Relaxed point defects in GeIrSe (P21)

Each is one defect in a periodic cell, named by the atoms that it adds and removes. Nearby atoms may have rearranged, and its site needn't be the most stable one. Unless it was free, the lattice is the bulk crystal's, which may come from another functional.

Ge in place of one Se atom (Ge65Ir64Se63, charge -2), relaxed in r2SCAN:
192
Lattice="8.7131 12.2596 -5.7213 -8.7131 12.2596 5.7213 15.9551 0 5.7415" pbc="T T T"
Ge 9.302 12.274 -4.973
Se 6.815 13.835 -3.564
Ir 5.88 10.052 -3.106
Ir 5.872 16.17 -3.114
Ir 9.019 13.109 -2.616
Ir 15.167 13.119 -2.605
Ge 5.14 12.241 -2.454
Ge 5.13 6.101 -2.444
Ge 11.291 12.24 -2.45
Ge 17.462 12.229 -2.438
Ge 5.156 18.342 -2.44
Se 8.065 10.758 -2.139
Se 14.243 10.753 -2.141
Ge 8.055 16.941 -2.127
Ge 5.626 15.347 -0.755
Ge 5.581 9.206 -0.731
Ge 11.749 9.207 -0.726
Ge 11.738 15.339 -0.735
Se 2.245 13.863 -0.355
Se 8.399 13.873 -0.359
Se 2.237 19.986 -0.351
Se 2.233 1.598 -0.344
Se 2.229 7.721 -0.342
Se 8.399 7.726 -0.343
Se 14.566 7.726 -0.339
Ir 4.587 13.138 -0.256
Se 14.56 13.858 -0.341
Ir 4.576 7 -0.249
Ir 10.742 6.999 -0.244
Ir 10.74 13.13 -0.239
Ir 16.902 13.127 -0.242
Ir 4.577 19.259 -0.249
Ir 1.612 3.919 0.252
Ir 7.762 3.933 0.261
Ir 1.606 10.072 0.253
Ir 7.761 10.056 0.263
Ir 13.928 10.063 0.266
Ir 20.095 10.06 0.268
Se 3.942 10.802 0.348
Ir 1.598 16.195 0.254
Ir 7.751 16.184 0.283
Ir 13.923 16.192 0.265
Se 10.064 16.916 0.336
Ir 1.594 22.323 0.256
Se 3.94 4.658 0.354
Se 10.104 4.663 0.356
Se 10.098 10.794 0.359
Se 16.268 10.791 0.365
Se 22.438 10.794 0.374
Se 3.944 16.922 0.351
Ge 6.749 6.137 0.744
Ge 12.922 6.136 0.749
Ge 0.596 12.27 0.739
Ge 6.764 12.274 0.739
Ge 12.915 12.268 0.745
Ge 0.591 18.4 0.736
Ge 6.761 18.382 0.73
Ge 12.906 18.391 0.744
Ge 0.574 6.104 0.779
Ge 19.086 12.266 0.751
Se 4.258 1.564 2.157
Se -1.904 7.689 2.16
Se 4.254 7.687 2.159
Se 10.428 7.689 2.161
Se 16.593 7.687 2.173
Se -1.902 13.825 2.151
Se 4.273 13.826 2.15
Se 10.428 13.819 2.168
Se 16.597 13.819 2.164
Se -1.907 19.949 2.151
Se 4.267 19.948 2.154
Se 10.427 19.941 2.165
Ge 1.05 9.169 2.449
Ge 7.202 3.039 2.461
Ge 0.958 3.126 2.512
Ge 7.203 9.165 2.46
Ge 13.376 9.163 2.466
Ge 19.54 9.167 2.47
Ge 1.046 15.301 2.45
Ge 7.218 15.284 2.464
Ge 13.372 15.299 2.463
Ge 19.544 15.293 2.454
Ge 1.033 21.434 2.458
Ge 7.21 21.417 2.453
Ir 3.341 3.918 2.611
Ir 9.499 3.925 2.616
Ir -2.83 10.061 2.615
Ir 3.347 10.068 2.61
Ir 9.503 10.053 2.629
Ir 15.67 10.053 2.63
Ir -2.828 16.187 2.617
Ir 3.341 16.191 2.619
Ir 15.673 16.186 2.628
Ir 3.336 22.316 2.622
Ir 9.503 22.313 2.626
Ir 9.507 16.164 2.666
Ir 0.28 6.988 3.124
Ir 6.456 6.987 3.117
Ir 12.624 6.986 3.119
Ir 18.792 6.989 3.127
Ir 0.291 13.13 3.113
Ir 6.458 13.114 3.125
Ir 12.626 13.118 3.125
Ir 18.79 13.118 3.123
Ir 6.46 19.245 3.12
Ir 12.629 19.246 3.124
Ir 18.795 19.246 3.125
Ir 0.29 19.25 3.112
Ge 2.544 6.074 3.279
Ge 8.75 6.099 3.285
Ge 14.918 6.096 3.307
Ge -3.581 12.234 3.277
Ge 2.589 12.237 3.274
Ge 8.751 12.229 3.289
Ge 14.92 12.23 3.289
Ge 8.75 18.342 3.292
Ge 2.588 18.365 3.277
Ge 14.922 18.361 3.288
Se 5.525 4.625 3.58
Se 11.701 4.62 3.577
Se 17.863 4.624 3.594
Se 5.534 10.75 3.586
Se -0.64 10.771 3.578
Se 11.699 10.754 3.586
Se 17.865 10.751 3.585
Se -0.635 16.886 3.577
Se 5.533 16.881 3.586
Se 11.714 16.884 3.584
Se 17.866 16.883 3.589
Se 11.698 23.011 3.585
Ge 9.196 3.071 4.993
Ge 15.377 3.078 5.025
Ge -3.126 9.201 4.986
Ge 3.036 9.197 4.983
Ge 9.207 9.199 5
Ge 15.381 9.199 5.012
Ge -3.13 15.335 4.992
Ge 3.042 15.335 4.992
Ge 9.211 15.331 5.01
Ge 15.377 15.335 5.002
Ge 9.205 21.459 5
Ge 15.373 21.466 5.007
Se 12.015 1.597 5.381
Se -0.317 7.724 5.373
Se 5.85 7.722 5.383
Se 12.023 7.72 5.389
Se -0.31 13.861 5.378
Se 5.854 13.854 5.384
Se 12.025 13.858 5.388
Se 12.023 19.986 5.387
Ir 14.358 0.873 5.492
Ir 2.027 6.999 5.485
Ir 8.192 6.998 5.482
Ir 14.364 6.998 5.499
Ir -4.137 13.128 5.474
Ir 2.031 13.13 5.477
Ir 8.197 13.127 5.493
Ir 14.368 13.13 5.489
Ir 8.194 19.257 5.49
Ir 14.365 19.258 5.489
Ir 11.343 3.916 5.963
Ir -0.953 10.066 5.982
Ir 5.217 10.059 5.988
Ir 11.384 10.06 5.991
Ir 5.218 16.192 5.988
Ir 11.391 16.192 5.998
Se 7.549 4.661 6.081
Se 13.727 4.657 6.121
Se -4.779 10.794 6.077
Se 1.389 10.792 6.079
Se 7.557 10.79 6.088
Se 13.726 10.793 6.092
Se 7.558 16.92 6.095
Se 13.729 16.923 6.092
Ge 10.37 6.124 6.474
Ge -1.959 12.269 6.463
Ge 4.209 12.263 6.47
Ge 10.377 12.266 6.478
Ge 10.375 18.394 6.476
Se 7.886 7.688 7.888
Se 1.714 13.82 7.882
Se 7.881 13.821 7.896
Ge 4.661 9.162 8.182
Ge 10.836 9.159 8.189
Ge 4.66 15.295 8.188
Ge 10.827 15.299 8.194
Ir 6.958 10.055 8.354
Ir 6.953 16.184 8.36
Ir 3.91 13.115 8.841
Ir 10.08 13.119 8.851
Ge 6.206 12.23 9.02
Se 9.154 10.753 9.314
